Relaxed structures: amorphous Ge22Te69S9

A learned potential made each cell by melting and quenching, and DFT then relaxed it at 0 K.

A cell of the glass, with its volume free (22 Ge, 9 S and 69 Te atoms), relaxed in r2SCAN+rVV10:
100
Lattice="15.0282 0 0 0 15.0282 0 0 0 15.0282" pbc="T T T"
Te 13.078 12.951 0.042
Te 12.849 1.857 0.105
Te 7.726 7.059 0.171
Te 7.337 13.766 0.314
Te 8.22 2.684 0.355
Te 4.649 13.325 0.372
Te 8.718 11.285 0.581
Te 4.17 4.667 0.913
Te 11.247 8.764 0.859
Ge 13.662 7.667 1.073
Ge 13.143 4.282 1.337
Ge 14.582 11.313 1.384
S 1.703 0.788 1.539
Te 10.815 0.882 1.798
S 1.619 12.094 1.939
Ge 14.708 1.549 2.047
Ge 5.172 9.164 2.346
Te 10.879 4.86 2.426
Ge 11.908 13.466 2.358
S 14.829 3.674 2.727
Te 2.772 8.215 2.749
Te 7.311 7.69 2.793
Ge 1.392 14.07 2.954
Te 7.006 3.39 3.088
Ge 11.302 9.749 3.272
Te 14.423 7.068 3.503
Te 9.517 11.694 3.625
Te 4.963 1.088 3.69
Te 13.62 10.87 3.806
Te 5.475 11.313 3.816
Te 13.945 14.729 3.777
Ge 12.161 6.115 4.351
Te 3.624 4.607 4.619
Te 9.54 0.012 4.796
Te 3.042 14.298 4.901
S 12.249 2.526 5.14
Te 10.569 8.068 5.112
Te 8.523 4.372 5.189
Te 7.587 10.336 5.247
Te 2.685 7.178 5.3
Te 1.681 2.371 5.842
Te 1.84 10.514 5.804
Ge 10.117 2.314 5.874
Ge 12.802 4.455 6.153
Te 5.787 1.432 6.405
Te 7.514 14.304 6.591
Ge 5.378 4.602 6.751
Te 0.286 4.552 6.931
Te 5.604 7.415 6.889
Te 14.854 0.67 7.285
Te 14.022 7.704 7.318
Te 14.67 10.454 7.447
Te 11.204 11.403 7.412
Te 3.938 11.428 7.467
Te 11.892 14.043 7.513
Te 8.293 7.123 7.719
Te 11.232 4.789 8.26
Te 10.413 2.139 8.45
S 3.522 4.691 8.496
Te 0.79 13.289 8.824
S 2.482 7.853 8.87
Te 11.966 8.103 9.104
Te 6.828 2.49 9.204
Te 6.661 11.836 9.33
Ge 4.479 6.757 9.432
Ge 3.265 9.844 9.409
Ge 14.993 2.157 9.562
Ge 13.371 13.799 9.731
Te 2.723 1.047 9.851
Ge 4.422 3.1 9.868
Te 7.931 5.453 9.887
Te 10.022 11.47 9.913
Te 1.283 10.94 10.742
S 13.647 0.712 10.845
Te 6.361 14.091 10.9
Te 5.4 9.807 10.985
Te 14.315 5.462 11.291
Te 12.424 11.905 11.296
Te 13.449 8.014 11.437
Te 9.235 7.486 11.482
Te 11.914 4.015 12.002
Ge 4.636 3.608 12.245
Ge 2.521 0.937 12.51
Te 8.874 2.087 12.499
Te 3.223 12.117 12.472
S 6.472 4.812 12.602
Te 10.299 14.784 12.603
Te 2.158 6.893 12.666
Ge 8.123 13.327 12.683
Te 8.445 10.744 12.753
Te 0.929 2.883 13.294
Te 1.26 13.878 13.309
Te 4.926 1.276 13.425
Te 10.491 5.889 13.373
Te 4.719 7.713 13.451
Ge 2.893 4.588 13.65
Ge 6.583 4.689 14.884
S 13.91 5.781 14.872
Te 0.356 9.27 14.97
Te 4.585 10.096 14.989

A cell of the glass, with its volume free (22 Ge, 9 S and 69 Te atoms), relaxed in r2SCAN+rVV10:
100
Lattice="15.0172 0 0 0 15.0172 0 0 0 15.0172" pbc="T T T"
Te 7.84 0.967 0.092
Te 12.674 6.51 0.363
Ge 1.997 6.177 0.57
S 1.247 8.241 0.57
Te 11.387 3.738 0.743
Te 4.959 8.512 0.825
Ge 3.912 1.002 0.949
Te 5.483 3.693 0.889
Te 7.59 11.687 0.893
Te 7.556 7.636 1.032
Te 11.062 12.61 1.268
Te 0.475 4.224 1.389
Te 2.398 13.497 1.451
Te 10.068 1.439 1.878
Ge 14.669 8.812 2.287
Te 4.027 6.121 2.382
Te 13.942 0.659 2.587
Te 10.642 5.624 2.628
Te 10.192 10.316 2.577
Te 6.391 0.148 2.949
Te 5.743 12.344 3.325
Te 14.742 6.15 3.441
S 1.377 10.003 3.382
Ge 1.272 14.809 3.453
Te 2.65 2.056 3.744
Te 8.57 3.846 3.861
S 13.347 12.128 3.942
Ge 7.055 6.1 4.102
Te 6.131 9.479 4.347
Ge 11.848 10.578 4.516
Te 2.24 6.141 4.625
Ge 0.243 11.261 4.806
Te 10.565 0.037 5.01
Te 12.895 1.594 4.983
S 12.908 8.677 5.026
Te 4.844 0.991 5.063
Te 1.438 13.442 5.646
Te 8.744 7.595 5.683
Te 5.522 4.927 5.96
Te 7.328 13.099 6.02
Ge 9.818 2.952 6.195
S 10.635 11.06 6.338
Ge 14.171 9.849 6.527
Ge 6.234 10.787 6.607
Te 1.434 1.766 6.854
Te 10.413 5.642 6.946
Te 4.64 7.32 6.971
S 3.991 10.964 7.022
Ge 11.02 14.383 7.508
S 13.034 13.372 7.569
Te 7.708 2.251 7.749
Te 13.278 4.447 7.683
Te 0.488 7.993 7.696
Ge 12.435 11.213 7.693
Ge 7.081 7.745 7.799
Te 3.501 3.143 8.269
S 7.241 9.902 8.428
Te 8.946 13.072 8.443
S 11.391 1.235 8.725
Ge 13.481 6.785 8.839
Te 11.154 7.973 8.848
Te 0.932 11.832 8.805
Te 4.889 14.772 9.109
Te 0.149 0.944 9.224
Ge 3.379 11.002 9.185
Ge 9.345 1.589 9.645
Te 1.873 5.056 9.576
Te 7.853 5.971 9.599
Ge 14.754 3.46 9.655
Te 11.976 10.457 10.131
Te 5.216 5.281 10.226
Te 3.666 8.66 10.277
Ge 3.2 1.369 10.457
Ge 4.138 12.846 10.631
Te 8.887 14.488 11.123
Te 14.543 6.609 11.252
Ge 0.358 12.259 11.301
Te 12.968 13.275 11.281
Te 9.687 3.323 11.606
Te 5.402 2.705 11.887
Te 13.644 4.051 11.933
Te 7.865 9.478 11.905
Te 6.302 12.127 12.007
Te 13.764 0.754 12.31
Te 2.324 13.724 12.288
Te 9.676 7.18 12.43
Te 2.911 9.656 12.726
Te 0.183 10.038 12.682
Ge 9.561 1.156 13.073
Te 3.03 6.016 13.228
Te 9.3 11.229 13.499
Te 5.26 0.237 13.606
Ge 3.904 3.678 13.831
Te 7.841 5.684 14.126
Te 11.841 0.744 14.438
Te 1.871 2.122 14.378
Te 11.087 8.592 14.389
Te 5.191 11.591 14.53
Te 0.013 13.759 14.949
Te 13.368 11.529 15.006

A cell of the glass, with its volume free (22 Ge, 9 S and 69 Te atoms), relaxed in r2SCAN+rVV10:
100
Lattice="15.1836 0 0 0 15.1836 0 0 0 15.1836" pbc="T T T"
Ge 3.182 14.765 0.006
Te 7.287 3.474 0.217
Ge 3.282 2.634 0.378
Te 8.534 5.965 0.528
Ge 6.341 7.403 0.719
Ge 0.321 8.535 0.799
Ge 13.743 10.312 0.827
Te 5.17 0.937 1.102
Ge 9.469 2.385 1.133
Ge 11.354 3.979 1.129
S 12.491 13.81 1.107
Te 3.464 10.655 1.199
Te 13.417 2.462 1.261
Te 11.55 8.994 1.41
Te 1.214 13.88 1.523
Te 7.265 9.683 1.612
Te 14.458 6.32 1.65
Te 4.37 6.246 2.024
Te 8.909 12.842 2.227
Te 1.813 3.585 2.387
Te 1.728 9.338 2.912
Ge 10.348 10.762 2.935
Ge 11.095 14.359 2.854
Te 14.549 11.253 3.213
Te 4.75 12.169 3.165
Te 10.952 5.388 3.281
Te 9.132 1.391 3.584
Ge 2.647 13.648 3.715
Te 14.576 0.262 4.123
Ge 1.581 1.786 4.331
Te 6.632 2.385 4.31
S 7.602 6.295 4.333
Te 12.031 12.231 4.32
S 3.402 0.492 4.394
Ge 5.384 6.682 4.454
Te 13.239 4.51 4.627
Te 8.955 9.33 4.625
Te 13.334 8.533 5.213
Te 4.584 8.986 5.434
Te 6.926 13.618 5.369
Ge 7.079 4.541 5.657
Te 1.202 12.942 5.81
S 4.898 5.1 5.984
Ge 13.481 0.834 6.42
Te 1.369 3.35 6.444
Te 2.224 7.922 6.382
Te 8.625 11.517 6.446
Te 12.093 3.013 6.637
S 11.896 14.449 6.857
Te 3.321 11.743 7.122
Te 13.565 6.516 7.2
Te 13.281 10.418 7.262
Te 5.074 13.878 7.394
Te 8.835 4.949 7.602
Te 3.521 2.356 7.928
Te 9.956 9.07 8.071
S 14.66 0.524 8.326
Te 7.431 7.95 8.529
Te 5.898 10.248 8.887
Ge 12.723 14.735 8.947
Te 8.901 13.295 8.954
Te 2.819 7.666 9.078
Te 6.804 1.345 9.192
Te 13.566 8.378 9.221
Ge 7.545 3.835 9.584
Te 13.241 12.39 9.993
Te 11.067 1.093 10.217
Te 5.344 5.129 10.184
Te 12.963 5.381 10.202
Te 2.622 1.759 10.456
Ge 10.687 12.084 10.49
Te 10.331 6.023 10.656
Te 7.073 11.947 10.657
Te 1.298 5.667 10.939
Te 10.256 9.553 10.892
Te 1.621 9.967 10.869
Te 13.187 2.386 11.683
Ge 4.534 3.149 11.693
Te 9.086 3.765 11.705
Te 6.567 1.409 11.927
Ge 0.849 7.889 12.264
Te 10.093 13.308 12.702
Te 13.775 0.04 13.064
Te 13.534 8.043 13.081
Te 5.094 10.136 13.071
Te 4.343 13.425 13.244
Te 0.215 4.138 13.27
Te 6.06 7.548 13.281
Te 1.17 11.574 13.257
Te 13.7 11.838 13.84
Te 4.163 4.51 13.929
Te 9.74 10.878 13.931
S 2.138 1.298 14.147
S 11.515 5.206 14.411
Ge 13.7 5.783 14.38
Te 2.261 7.779 14.44
Ge 7.145 10.979 14.484
S 10.067 0.891 14.74
Te 6.716 13.545 14.703
Ge 12.28 0.509 15.125

A cell of the glass, with its volume free (22 Ge, 9 S and 69 Te atoms), relaxed in r2SCAN+rVV10:
100
Lattice="14.9926 0 0 0 14.9926 0 0 0 14.9926" pbc="T T T"
Te 2.852 3.463 0.045
Te 10.727 13.461 0.029
Te 4.767 12.935 0.074
Te 0.21 4.265 0.152
Te 6.625 5.371 0.176
Te 10.15 7.962 0.249
Te 6.372 1.657 0.288
Te 9.67 3.87 0.265
Ge 2.272 13.17 0.534
Te 1.176 10.815 0.609
Ge 0.363 6.845 0.726
Te 11.785 2.006 0.958
Ge 12.508 9.301 0.991
Te 2.853 7.407 1.38
Te 7.736 10.238 1.414
Te 14.527 0.774 1.729
Te 4.213 1.116 2.416
Ge 7.355 6.018 2.649
Te 8.071 14.226 2.633
Te 13.735 7.52 2.742
Te 9.895 6.761 2.905
Te 1.566 14.101 3.028
Te 10.869 11.087 3.528
Ge 8.305 11.75 3.498
Te 5.808 7.945 3.576
Te 14.929 11.783 3.595
Te 13.132 4.499 3.676
Ge 5.695 14.496 3.729
Te 1.762 2.984 3.825
Te 6.921 3.648 3.753
Te 4.534 12.162 4.032
Te 10.919 0.919 4.121
Te 2.167 5.812 4.323
Te 13.696 1.781 4.37
Te 2.181 8.911 4.778
Ge 14.433 9.108 5.438
Ge 14.869 5.341 5.487
Te 6.626 11.218 5.525
Te 6.819 0.671 5.842
Te 13.825 13.128 5.847
Ge 8.359 3.999 5.879
Te 9.298 6.423 5.865
Ge 11.559 11.789 5.949
Te 5.802 7.131 6.231
Ge 2.227 2.555 6.346
Te 10.401 2.395 6.389
S 14.014 7.1 6.499
Te 2.736 0.026 6.798
Te 11.428 9.313 6.786
Te 9.699 13.383 6.778
S 3.998 3.799 6.918
Ge 3.571 8.339 6.889
Ge 5.617 2.364 7.449
Te 0.17 3.695 7.51
Te 0.455 10.612 7.819
S 7.286 3.824 7.885
Te 4.203 10.655 7.962
Te 10.904 5.496 8.128
S 2.409 7.044 8.28
S 8.036 9.883 8.283
Te 12.162 0.701 8.706
Ge 8.663 12.017 8.742
S 6.832 13.342 8.857
Te 14.689 14.752 9.097
Ge 3.258 0.522 9.314
Ge 12.292 9.137 9.306
Ge 9.01 7.092 9.423
Ge 1.141 8.57 9.369
S 5.223 1.55 9.538
Ge 6.105 9.686 9.479
Te 13.387 11.484 9.552
S 5.961 7.444 9.789
Te 13.954 7.258 10.002
Te 1.208 1.758 10.421
Te 10.808 3.752 10.528
Te 10.262 14.97 10.6
Te 3.38 13.325 10.709
Te 10.237 12.165 10.857
Ge 5.969 13.153 10.907
Te 10.437 8.89 11.063
Te 2.305 9.381 11.556
Te 8.931 5.53 11.732
Ge 5.104 6.698 11.787
Te 6.332 10.74 11.836
Te 6.139 4.29 11.853
Te 13.183 3.695 12.105
Te 2.504 6.612 12.083
Te 3.32 3.492 12.312
S 6.812 14.562 12.38
Te 14.558 13.138 12.514
Te 12.518 1.361 13.347
Ge 4.814 0.212 13.484
Te 8.675 2.005 13.509
Te 6.351 7.898 13.823
Te 13.919 8.132 13.859
Te 1.048 14.954 14.022
Te 11.885 6.023 14.121
Te 8.747 11.736 14.218
Te 13.074 11.957 14.59
Te 3.654 9.58 14.879

A cell of the glass, with its volume free (22 Ge, 9 S and 69 Te atoms), relaxed in r2SCAN+rVV10:
100
Lattice="15.0546 0 0 0 15.0546 0 0 0 15.0546" pbc="T T T"
Ge 9.192 2.112 0.402
Te 14.753 11.986 0.527
Te 8.077 12.347 0.589
Te 0.244 3.762 0.704
S 2.043 8.942 0.783
S 7.802 3.678 1.196
Te 5.748 9.766 1.395
Te 3.984 5.548 1.499
Ge 11.813 15.013 1.454
Ge 3.628 13.578 1.572
Te 5.903 14.809 1.804
Te 12.317 9.413 1.89
S 9.617 0.698 2.036
Ge 3.794 8.124 1.984
Te 1.735 0.225 2.092
Ge 1.185 10.499 2.142
S 11.163 4.274 2.522
Te 8.222 7.178 2.556
Ge 8.967 4.675 2.848
Te 13.732 1.53 3.121
Te 14.843 6.632 3.072
Ge 14.436 9.172 3.409
Te 3.081 11.808 3.434
Te 8.799 12.812 3.358
Te 11.526 12.943 3.371
Ge 3.635 2.325 3.678
Te 5.266 4.745 3.877
Ge 11.912 2.936 4.197
Te 5.646 0.657 4.413
Te 3.463 8.522 4.566
Te 8.437 10.136 4.645
Te 14.776 13.688 4.903
Te 0.998 4.988 5.008
Te 8.351 3.632 5.188
S 13.268 9.892 5.208
Ge 3.424 5.979 5.261
Te 10.482 1.118 5.492
Te 7.079 7.567 5.482
Te 11.158 6.934 5.73
Te 2.136 2.216 5.934
Te 12.543 4.565 6.237
Ge 12.748 14.84 6.194
Ge 8.872 5.948 6.405
Ge 14.567 10.064 7.022
Ge 7.666 11.125 6.968
Te 0.833 12.337 7.022
Te 8.299 13.641 7.058
S 5.477 11.175 7.208
Te 1.082 7.985 7.39
Ge 4.905 8.938 7.47
Te 5.704 14.708 7.521
Te 13.744 1.719 7.717
Te 3.907 5.74 7.842
Ge 11.2 2.725 7.904
Te 11.752 13.104 7.934
Te 3.463 1.728 8.352
Te 6.096 4.105 8.412
Te 8.851 9.463 8.665
Te 8.472 5.53 8.931
Te 2.639 9.729 8.895
Te 14.299 5.668 9.013
Te 12.89 10.052 9.033
Te 8.233 1.496 9.728
Te 6.222 8.489 9.956
Te 13.203 14.37 10.002
Ge 13.511 7.849 10.288
Te 2.912 13.425 10.255
Te 5.945 15.022 10.35
Te 1.696 0.963 10.468
Te 12.693 3.839 10.576
Te 1.703 4.556 10.602
S 11.388 7.466 10.989
Te 7.775 12.43 11.186
Te 3.712 7.838 11.341
Te 5.464 10.848 11.279
Te 9.475 10.231 11.533
Te 1.185 11.655 11.504
Te 4.193 3.638 11.852
S 0.007 8.024 11.889
Ge 9.056 2.408 12.038
Ge 11.43 5.576 12.2
Te 12.997 12.668 12.178
Te 11.478 1.412 12.334
Ge 14.98 5.685 12.433
Te 8.902 4.978 12.623
Te 5.213 6.109 12.989
Te 0.225 0.313 13.36
Te 10.754 13.592 13.592
S 7.985 1.309 13.708
Ge 1.314 12.967 13.76
Te 6.716 8.735 14.1
Te 3.861 12.867 14.165
Te 4.195 2.259 14.323
Te 1.63 5.723 14.463
Te 13.471 8.844 14.48
Te 10.206 10.899 14.471
Te 12.491 6.198 14.564
Te 11.628 2.801 14.757
Te 9.193 7.588 14.872
Ge 1.729 1.74 14.994

A cell of the glass, with its volume free (22 Ge, 9 S and 69 Te atoms), relaxed in r2SCAN+rVV10:
100
Lattice="15.059 0 0 0 15.059 0 0 0 15.059" pbc="T T T"
Te 15.051 0.399 0.068
Te 13.031 7.285 0.095
S 9.077 1.811 0.406
Ge 11.343 1.787 0.624
S 11.59 4.03 0.577
Ge 9.35 4.06 0.598
Te 2.128 11.832 1.205
Te 6.426 7.413 1.314
Te 2.964 0.001 1.386
Te 3.013 2.854 1.466
Te 8.458 11.222 1.55
Te 6.691 13.413 1.783
Te 5.802 4.016 2.047
S 1.409 7.609 1.963
Ge 14.384 6.773 2.299
Te 10.845 13.478 2.367
Te 13.403 10.081 2.497
Te 14.621 4.183 2.664
Te 8.461 5.121 2.764
Te 12.034 0.915 2.969
Ge 0.497 11.432 3.2
Te 5.873 1.837 3.865
S 4.164 6.902 3.861
Ge 2.232 14.871 3.929
Ge 7.797 10.637 3.998
Te 8.611 1.78 4.101
Ge 2.104 7.745 4.083
Te 5.212 10.459 4.073
Te 12.445 4.185 4.328
Te 14.965 13.716 4.283
Ge 9.416 14.228 4.443
Te 13.434 7.871 4.451
Te 1.945 2.265 4.687
Te 9.373 8.701 4.804
Te 1.904 10.227 5.006
Te 4.114 13.744 5.428
Te 12.082 11.967 5.543
S 8.251 12.434 5.455
Te 0.875 6.363 5.905
S 6.76 5.858 6.029
Ge 4.822 7.004 5.996
Te 11.213 14.84 6.315
Te 5.217 9.54 6.659
Ge 8.292 7.309 6.784
Te 13.138 3.361 6.872
Ge 9.761 11.103 6.918
Te 9.457 2.003 7.082
Te 10.193 5.571 7.088
Te 1.116 1.315 7.211
Ge 3.485 0.285 7.368
Te 3.215 5.563 7.397
Te 5.258 2.243 7.62
S 11.975 8.922 7.768
Te 13.806 12.229 7.782
Te 7.367 0.194 8.132
Te 13.913 5.492 8.591
S 7.799 8.358 8.707
Te 6.12 12.568 8.707
Ge 11.686 6.894 8.763
Te 0.611 8.679 8.938
Te 9.383 12.955 9.04
Te 2.157 11.019 9.11
Ge 13.433 9.959 9.158
Ge 11.985 13.128 9.576
Te 3.517 14.013 9.65
Te 7.874 4.369 9.732
Te 12.971 0.526 9.77
Te 10.348 1.485 10.09
Ge 4.93 1.793 10.401
Te 2.435 2.953 10.438
Ge 8.396 6.903 10.378
Te 1.154 0.423 10.482
Te 4.186 9.594 10.519
Ge 6.019 11.398 11.114
Te 10.851 7.393 11.219
Te 5.564 4.336 11.275
Te 12.379 11.083 11.317
Te 11.186 3.872 11.372
Te 15.011 5.823 11.502
Te 6.622 7.726 12.14
Te 1.122 12.234 12.271
Te 13.743 3.423 12.396
Te 8.182 10.486 12.563
Te 1.147 9.527 13.137
Te 9.113 13.1 13.141
Te 3.807 0.608 13.177
Te 4.81 12.634 13.155
Te 2.553 3.115 13.445
Ge 13.556 9.429 13.476
Te 12.558 0.55 13.735
Te 6.448 1.322 13.763
S 8.485 4.998 13.818
Te 3.744 6.075 13.979
Te 0.934 6.413 14.088
Ge 6.876 13.848 14.228
Ge 8.041 7.143 14.336
Te 10.031 8.776 14.411
Ge 0.314 12.888 14.658
Te 4.429 8.678 14.929
Te 13.052 11.676 15.012
